Relaxed structures from a DFT study of EtSH adsorbed on bare rutile TiO2(110)

They can include metastable forms and reference structures, such as a clean host or a free molecule. Learned potentials proposed many of the starting structures, and made any amorphous part.

A slab (C2H18O78STi36), relaxed in r2SCAN+rVV10 with the first 54 atoms held:
135
Lattice="10.9719 0 0 3.3121 10.4601 0 0 0 31" pbc="T T F"
H 0.693 0.504 5
H 3.074 2.247 5
H 5.455 3.991 5
H 7.835 5.734 5
H 10.216 7.477 5
H 12.597 9.221 5
H 6.201 1.511 5.433
O 2.484 1.582 5.391
O 4.865 3.325 5.391
H 8.581 3.255 5.433
H 10.962 4.998 5.433
O 7.245 5.068 5.391
H 2.371 6.741 5.433
O 9.626 6.812 5.391
H 4.751 8.485 5.433
O 12.007 8.555 5.391
H 7.132 10.228 5.433
O 3.415 10.299 5.391
O 6.676 0.872 6.001
O 9.057 2.615 6.001
O 11.438 4.358 6.001
O 2.846 6.102 6.001
O 5.227 7.845 6.001
O 7.608 9.588 6.001
Ti 0 0 7.27
Ti 5.486 0 7.27
O 9.032 0.152 7.27
O 4.321 1.591 7.27
Ti 2.381 1.743 7.27
Ti 7.867 1.743 7.27
O 11.413 1.895 7.27
O 6.701 3.335 7.27
Ti 4.761 3.487 7.27
Ti 10.247 3.487 7.27
O 2.821 3.639 7.27
O 9.082 5.078 7.27
Ti 1.656 5.23 7.27
Ti 7.142 5.23 7.27
O 5.202 5.382 7.27
O 11.463 6.821 7.27
Ti 4.037 6.973 7.27
Ti 9.523 6.973 7.27
O 7.583 7.125 7.27
O 2.871 8.565 7.27
Ti 6.417 8.717 7.27
Ti 11.903 8.717 7.27
O 9.963 8.869 7.27
O 5.252 10.308 7.27
O 6.676 0.872 8.538
O 9.057 2.615 8.538
O 11.438 4.358 8.538
O 2.846 6.102 8.538
O 5.227 7.845 8.538
O 7.608 9.588 8.538
O 2.392 1.72 9.308
O 4.783 3.473 9.301
O 7.164 5.217 9.307
O 9.543 6.958 9.302
O 11.935 8.709 9.306
O 3.336 10.446 9.313
Ti 3.593 2.57 10.445
Ti 10.764 7.821 10.444
Ti 1.207 0.822 10.51
O 2.432 4.178 10.543
Ti 5.987 4.32 10.463
O 4.814 5.92 10.545
Ti 8.374 6.069 10.466
O 7.197 7.664 10.545
O 9.575 9.41 10.543
Ti 13.154 9.569 10.504
O 8.641 0.695 10.552
O 4.74 1.026 10.562
O 11.023 2.439 10.557
O 7.119 2.772 10.56
O 9.501 4.517 10.559
O 11.885 6.26 10.56
O 3.293 7.997 10.574
O 5.675 9.742 10.575
Ti 6.706 0.839 10.677
Ti 9.086 2.584 10.679
Ti 11.468 4.33 10.676
Ti 2.877 6.069 10.681
Ti 5.26 7.809 10.682
Ti 7.638 9.558 10.68
O 2.405 1.75 11.838
O 4.778 3.482 11.838
O 7.157 5.223 11.845
O 9.538 6.966 11.842
O 11.902 8.708 11.835
O 3.323 10.451 11.857
O 6.699 0.851 12.529
O 9.066 2.607 12.526
O 11.457 4.351 12.526
O 2.873 6.063 12.53
O 5.266 7.802 12.528
O 7.643 9.555 12.529
Ti 2.389 1.752 13.632
Ti 4.786 3.465 13.627
Ti 7.164 5.21 13.637
Ti 9.545 6.961 13.632
Ti 11.918 8.708 13.625
Ti 3.364 10.419 13.744
O 9.061 0.083 13.948
O 4.324 1.619 13.938
O 11.469 1.857 13.902
O 2.849 8.555 13.888
O 5.266 10.331 13.898
Ti 7.886 1.719 13.999
O 6.699 3.358 13.963
Ti 10.266 3.479 13.99
O 2.881 3.59 13.968
O 9.073 5.099 13.965
Ti 1.673 5.223 14.009
O 5.259 5.326 13.979
O 11.447 6.84 13.961
Ti 4.062 6.945 14.005
O 7.632 7.065 13.985
Ti 6.449 8.687 13.999
O 10.003 8.807 13.972
Ti 8.815 10.446 14.006
O 6.696 0.858 15.075
O 9.101 2.572 15.076
O 11.464 4.321 15.075
O 2.864 6.091 15.078
O 5.222 7.867 15.075
O 7.609 9.591 15.079
H 2.817 1.091 15.929
H 10.217 1.185 16.412
S 14.095 10.417 16.389
H 1.611 2.334 16.451
C 2.2 1.465 16.751
C 1.344 0.339 17.305
H 5.2 9.853 17.308
H 2.91 1.794 17.514
H 1.025 0.549 18.326

A slab (C2H18O78STi36), relaxed in r2SCAN+rVV10 with the first 54 atoms held:
135
Lattice="10.9719 0 0 3.3121 10.4601 0 0 0 31" pbc="T T F"
H 0.693 0.504 5
H 3.074 2.247 5
H 5.455 3.991 5
H 7.835 5.734 5
H 10.216 7.477 5
H 12.597 9.221 5
H 6.201 1.511 5.433
O 2.484 1.582 5.391
O 4.865 3.325 5.391
H 8.581 3.255 5.433
H 10.962 4.998 5.433
O 7.245 5.068 5.391
H 2.371 6.741 5.433
O 9.626 6.812 5.391
H 4.751 8.485 5.433
O 12.007 8.555 5.391
H 7.132 10.228 5.433
O 3.415 10.299 5.391
O 6.676 0.872 6.001
O 9.057 2.615 6.001
O 11.438 4.358 6.001
O 2.846 6.102 6.001
O 5.227 7.845 6.001
O 7.608 9.588 6.001
Ti 0 0 7.27
Ti 5.486 0 7.27
O 9.032 0.152 7.27
O 4.321 1.591 7.27
Ti 2.381 1.743 7.27
Ti 7.867 1.743 7.27
O 11.413 1.895 7.27
O 6.701 3.335 7.27
Ti 4.761 3.487 7.27
Ti 10.247 3.487 7.27
O 2.821 3.639 7.27
O 9.082 5.078 7.27
Ti 1.656 5.23 7.27
Ti 7.142 5.23 7.27
O 5.202 5.382 7.27
O 11.463 6.821 7.27
Ti 4.037 6.973 7.27
Ti 9.523 6.973 7.27
O 7.583 7.125 7.27
O 2.871 8.565 7.27
Ti 6.417 8.717 7.27
Ti 11.903 8.717 7.27
O 9.963 8.869 7.27
O 5.252 10.308 7.27
O 6.676 0.872 8.538
O 9.057 2.615 8.538
O 11.438 4.358 8.538
O 2.846 6.102 8.538
O 5.227 7.845 8.538
O 7.608 9.588 8.538
O 2.39 1.723 9.308
O 4.782 3.476 9.302
O 7.161 5.218 9.307
O 9.541 6.96 9.301
O 11.934 8.713 9.306
O 3.333 10.449 9.314
Ti 3.593 2.572 10.443
Ti 10.762 7.825 10.44
Ti 1.206 0.822 10.508
O 2.432 4.181 10.547
Ti 5.984 4.324 10.466
O 4.813 5.921 10.548
Ti 8.373 6.07 10.466
O 7.195 7.666 10.548
O 9.577 9.411 10.547
Ti 13.153 9.573 10.507
O 8.64 0.696 10.561
O 4.737 1.028 10.557
O 11.022 2.44 10.558
O 7.119 2.775 10.558
O 9.502 4.519 10.559
O 11.882 6.258 10.557
O 3.293 8 10.567
O 5.675 9.744 10.571
Ti 6.702 0.845 10.678
Ti 9.086 2.587 10.682
Ti 11.468 4.33 10.682
Ti 2.872 6.074 10.677
Ti 5.258 7.812 10.679
Ti 7.637 9.559 10.681
O 2.402 1.752 11.836
O 4.776 3.479 11.842
O 7.157 5.223 11.846
O 9.537 6.966 11.84
O 11.911 8.695 11.832
O 3.329 10.452 11.861
O 6.681 0.867 12.526
O 9.069 2.619 12.528
O 11.456 4.348 12.532
O 2.867 6.08 12.529
O 5.255 7.81 12.526
O 7.641 9.565 12.529
Ti 2.399 1.733 13.626
Ti 4.776 3.473 13.631
Ti 7.162 5.218 13.638
Ti 9.538 6.965 13.629
Ti 11.918 8.699 13.621
Ti 3.327 10.442 13.753
O 9.052 0.099 13.893
O 11.476 1.863 13.946
O 2.844 8.577 13.936
O 5.272 10.341 13.891
O 4.315 1.623 13.962
Ti 7.877 1.735 13.993
O 6.692 3.365 13.968
Ti 10.266 3.483 14.005
O 2.876 3.595 13.968
O 9.068 5.104 13.969
Ti 1.675 5.219 14.013
O 5.252 5.331 13.977
O 11.442 6.844 13.959
Ti 4.064 6.948 13.992
O 7.626 7.07 13.974
Ti 6.439 8.706 14.004
O 10.004 8.814 13.96
Ti 8.815 10.449 14.008
O 6.708 0.85 15.075
O 9.093 2.572 15.077
O 11.454 4.347 15.08
O 2.86 6.107 15.079
O 5.217 7.866 15.072
O 7.62 9.581 15.076
H 11.708 9.345 16.047
S 0.115 0.112 16.41
H 10.069 0.991 16.532
H 3.049 8.255 16.573
C 12.08 9.113 17.047
C 13.593 9.092 17.124
H 11.681 8.143 17.349
H 11.655 9.881 17.696
H 2.959 9.023 18.157

A slab (C2H18O78STi36), relaxed in r2SCAN+rVV10 with the first 54 atoms held:
135
Lattice="10.9719 0 0 3.3121 10.4601 0 0 0 31" pbc="T T F"
H 0.693 0.504 5
H 3.074 2.247 5
H 5.455 3.991 5
H 7.835 5.734 5
H 10.216 7.477 5
H 12.597 9.221 5
H 6.201 1.511 5.433
O 2.484 1.582 5.391
O 4.865 3.325 5.391
H 8.581 3.255 5.433
H 10.962 4.998 5.433
O 7.245 5.068 5.391
H 2.371 6.741 5.433
O 9.626 6.812 5.391
H 4.751 8.485 5.433
O 12.007 8.555 5.391
H 7.132 10.228 5.433
O 3.415 10.299 5.391
O 6.676 0.872 6.001
O 9.057 2.615 6.001
O 11.438 4.358 6.001
O 2.846 6.102 6.001
O 5.227 7.845 6.001
O 7.608 9.588 6.001
Ti 0 0 7.27
Ti 5.486 0 7.27
O 9.032 0.152 7.27
O 4.321 1.591 7.27
Ti 2.381 1.743 7.27
Ti 7.867 1.743 7.27
O 11.413 1.895 7.27
O 6.701 3.335 7.27
Ti 4.761 3.487 7.27
Ti 10.247 3.487 7.27
O 2.821 3.639 7.27
O 9.082 5.078 7.27
Ti 1.656 5.23 7.27
Ti 7.142 5.23 7.27
O 5.202 5.382 7.27
O 11.463 6.821 7.27
Ti 4.037 6.973 7.27
Ti 9.523 6.973 7.27
O 7.583 7.125 7.27
O 2.871 8.565 7.27
Ti 6.417 8.717 7.27
Ti 11.903 8.717 7.27
O 9.963 8.869 7.27
O 5.252 10.308 7.27
O 6.676 0.872 8.538
O 9.057 2.615 8.538
O 11.438 4.358 8.538
O 2.846 6.102 8.538
O 5.227 7.845 8.538
O 7.608 9.588 8.538
O 2.39 1.724 9.306
O 4.783 3.477 9.301
O 7.162 5.219 9.307
O 9.542 6.961 9.302
O 11.934 8.713 9.307
O 3.332 10.448 9.314
Ti 3.59 2.576 10.441
Ti 10.762 7.826 10.443
Ti 1.202 0.825 10.507
O 2.431 4.178 10.547
Ti 5.985 4.324 10.466
O 4.814 5.922 10.548
Ti 8.37 6.075 10.466
O 7.197 7.667 10.548
O 9.574 9.412 10.547
Ti 13.151 9.573 10.509
O 8.64 0.697 10.558
O 4.741 1.029 10.557
O 11.023 2.441 10.561
O 7.118 2.773 10.559
O 9.5 4.518 10.558
O 11.884 6.262 10.557
O 3.292 7.999 10.571
O 5.674 9.743 10.567
Ti 6.703 0.843 10.682
Ti 9.083 2.588 10.682
Ti 11.464 4.334 10.677
Ti 2.875 6.073 10.681
Ti 5.257 7.814 10.679
Ti 7.635 9.564 10.678
O 2.412 1.739 11.832
O 4.776 3.48 11.84
O 7.157 5.223 11.846
O 9.538 6.967 11.842
O 11.902 8.708 11.836
O 3.328 10.452 11.861
O 6.691 0.858 12.532
O 9.06 2.613 12.528
O 11.451 4.36 12.526
O 2.869 6.071 12.529
O 5.262 7.816 12.527
O 7.633 9.57 12.529
Ti 2.405 1.734 13.621
Ti 4.776 3.479 13.629
Ti 7.16 5.216 13.638
Ti 9.544 6.964 13.631
Ti 11.919 8.705 13.626
Ti 3.337 10.449 13.753
O 9.056 0.09 13.947
O 11.468 1.869 13.893
O 2.846 8.565 13.891
O 5.261 10.347 13.936
O 4.317 1.626 13.96
Ti 7.877 1.733 14.005
O 6.692 3.365 13.969
Ti 10.264 3.483 13.993
O 2.873 3.592 13.96
O 9.068 5.105 13.968
Ti 1.674 5.22 14.008
O 5.253 5.333 13.974
O 11.445 6.845 13.962
Ti 4.053 6.959 14.004
O 7.628 7.071 13.977
Ti 6.446 8.692 13.992
O 10 8.812 13.968
Ti 8.815 10.447 14.013
O 6.694 0.861 15.08
O 9.099 2.577 15.077
O 11.46 4.33 15.075
O 2.861 6.096 15.076
O 5.222 7.87 15.072
O 7.61 9.585 15.079
H 1.835 2.15 16.049
S 14.158 10.393 16.41
H 10.306 1.164 16.529
H 5.515 10.079 16.571
C 1.946 1.724 17.049
C 1.526 0.271 17.123
H 2.989 1.825 17.355
H 1.332 2.353 17.696
H 4.806 10.385 18.156
